Relaxed surfaces of NbTaO4 (P21)

Miller indices refer to the conventional cell with roughly a = 6.0 Å, b = 4.8 Å, c = 5.7 Å, beta = 121.7°. A slab's termination, or an adsorbate's site, needn't be the most stable one. Unless it was free, the lattice is the bulk crystal's, which may come from another functional.

A (001) slab (6 Nb, 24 O and 6 Ta atoms), relaxed in r2SCAN:
36
Lattice="4.8431 0 0 0 5.9961 0 0 0 29.0801" pbc="T T F"
O 2.958 0.794 7.491
O 2.933 3.685 7.492
Ta 2.663 5.241 8.517
Nb 2.19 2.226 8.739
O 1.314 0.5 9.334
O 1.274 3.95 9.255
O 3.661 2.306 9.864
O 3.884 5.201 9.916
Nb 0.073 0.917 10.932
Ta 0.166 3.545 10.864
O 1.111 5.212 11.838
O 1.237 2.251 12.011
O 3.514 0.78 12.315
O 3.616 3.736 12.252
Nb 2.451 5.101 13.271
Ta 2.644 2.388 13.421
O 1.591 0.807 14.282
O 1.467 3.618 14.448
O 3.888 5.396 14.633
O 4.013 2.21 14.798
Ta 0.222 0.629 15.66
Nb 0.029 3.912 15.809
O 1.092 2.237 16.766
O 1.195 5.277 16.828
O 3.659 0.766 17.069
O 3.532 3.802 17.242
Nb 2.495 2.1 18.149
Ta 2.587 5.468 18.216
O 1.239 0.711 19.216
O 1.463 3.812 19.164
O 3.736 2.517 19.746
O 3.696 5.063 19.825
Nb 4.612 0.791 20.341
Ta 0.242 3.772 20.563
O 0.536 2.223 21.589
O 0.511 5.328 21.588

A (001) slab (6 Nb, 24 O and 6 Ta atoms), relaxed in r2SCAN:
36
Lattice="4.8431 0 0 0 5.9961 0 0 0 29.1481" pbc="T T F"
O 4.419 2.332 7.477
O 4.231 5.174 7.575
Nb 4.587 0.765 8.52
Ta 0.229 3.738 8.786
O 1.16 5.444 9.192
O 1.084 2.031 9.418
O 3.368 0.795 9.918
O 3.608 3.725 9.912
Nb 2.236 5.071 10.884
Ta 2.337 2.434 10.99
O 1.308 0.783 11.857
O 1.192 3.652 12.076
O 3.692 5.297 12.213
O 3.714 2.226 12.368
Ta 4.796 0.627 13.269
Nb 4.623 3.928 13.456
O 0.804 2.248 14.342
O 0.967 5.281 14.451
O 3.388 0.74 14.697
O 3.226 3.773 14.806
Nb 2.201 2.094 15.692
Ta 2.375 5.395 15.879
O 1.293 3.795 16.78
O 1.27 0.725 16.935
O 3.614 2.37 17.072
O 3.73 5.238 17.291
Ta 4.758 3.587 18.158
Nb 4.657 0.95 18.264
O 1.186 2.296 19.236
O 0.946 5.227 19.23
O 3.506 3.991 19.73
O 3.582 0.577 19.956
Ta 2.651 2.283 20.362
Nb 2.165 5.257 20.628
O 1.81 0.848 21.574
O 1.997 3.689 21.671

A (010) slab (6 Nb, 24 O and 6 Ta atoms), relaxed in r2SCAN with the first 16 atoms held:
36
Lattice="5.6835 0 0 -2.5272 5.0982 0 0 0 29.2171" pbc="T T F"
O 1.366 1.809 11.922
O 2.886 4.36 12.081
O 4.048 1.711 12.293
O 0.162 4.385 12.425
Nb 0.113 2.386 13.289
Ta 4.272 0.158 13.5
O 1.791 3.289 14.344
O 0.271 0.738 14.502
O -0.891 3.387 14.715
O 2.994 0.713 14.846
Nb 3.043 2.712 15.711
Ta -1.116 4.94 15.922
O 1.366 1.809 16.765
O 2.886 4.36 16.924
O 4.048 1.711 17.136
O 0.162 4.385 17.268
O 4.813 1.271 7.446
O 0.638 4.109 7.549
Nb 0.183 2.508 8.427
Ta 1.949 4.98 8.849
O 2.042 3 9.176
O 0.519 0.797 9.491
O -0.859 3.255 9.816
O 3.214 0.582 9.984
Nb 3.083 2.704 10.893
Ta -1.141 4.899 11.035
Nb 0.107 2.353 18.182
Ta 4.328 0.153 18.295
O 2 3.156 19.194
O 0.336 0.632 19.403
O -0.702 3.351 19.755
O 3.262 0.4 19.966
Nb 3.229 2.42 20.332
Ta -1.08 5.056 20.759
O 1.921 1.53 21.666
O 3.554 3.859 21.753

A (011) slab (6 Nb, 24 O and 6 Ta atoms), relaxed in r2SCAN with the first 12 atoms held:
36
Lattice="5.9961 0 0 -2.9917 6.8416 0 0 0 24.8122" pbc="T T F"
O -0.581 2.557 10.871
O 2.195 2.55 11.05
Nb 2.101 6.004 12.307
O 0.822 0.489 12.412
O 3.598 0.667 12.405
Ta 0.621 2.415 12.437
Nb 3.921 2.652 12.376
O 3.752 4.586 12.379
O 0.783 4.438 12.455
Ta -0.596 5.942 12.544
O 2.27 2.577 13.793
O -0.757 2.5 13.941
O -0.81 5.931 7.668
O 2.154 6.038 7.672
O 0.83 1.283 8.745
O 3.672 1.08 8.787
O 0.832 3.866 8.765
O 3.678 4.025 8.782
Nb -2.369 6.12 8.787
Ta 0.614 5.832 8.875
Nb -0.898 2.553 9.018
Ta 2.379 2.555 9.207
O -0.724 5.934 10.336
O 2.178 6.028 10.301
O -0.727 5.946 14.528
O 2.258 5.992 14.537
Nb 2.16 2.546 15.652
Ta -0.549 2.534 15.798
Ta -2.329 5.828 15.916
O 0.785 1.053 16.023
O 3.838 3.854 16.032
O 3.831 1.271 16.112
O 0.77 4.013 16.072
Nb 0.703 6.099 16.124
O -0.816 5.978 17.169
O 2.276 5.95 17.186

A (10-1) slab (6 Nb, 24 O and 6 Ta atoms), relaxed in r2SCAN with the first 12 atoms held:
36
Lattice="4.8431 0 0 0 5.6835 0 0 0 29.2217" pbc="T T F"
O 1.322 1.52 12.548
O 0.951 4.522 12.646
Nb 2.319 3.269 13.223
Nb 4.74 0.516 13.549
O 3.373 4.947 14.126
O 3.744 2.265 14.224
O 1.11 0.358 15.197
O 1.454 3.319 15.222
Ta 0.108 2.041 15.777
Ta 2.53 4.901 16.094
O 3.876 3.623 16.648
O 3.532 0.9 16.673
O 1.092 4.024 7.274
O 0.892 1.236 7.82
Nb 1.807 5.429 8.353
Nb 4.82 2.976 8.504
O 3.549 4.636 8.999
O 3.303 1.802 9.088
O 1.033 2.833 10.211
O 1.455 0.13 10.282
Ta 0.006 4.549 10.617
Ta 2.549 1.721 10.938
O 3.855 0.447 11.582
O 3.501 3.398 11.581
O 1.343 4.685 17.634
O 0.934 2.02 17.784
Nb 2.275 0.745 18.331
Nb 0.007 3.704 18.624
O 3.39 2.378 19.176
O 3.644 5.332 19.297
O 1.333 0.767 20.475
O 1.067 3.508 20.498
Ta 2.661 2.316 20.913
Ta 4.734 5.13 20.864
O 3.704 1.002 21.735
O 3.508 3.825 21.741
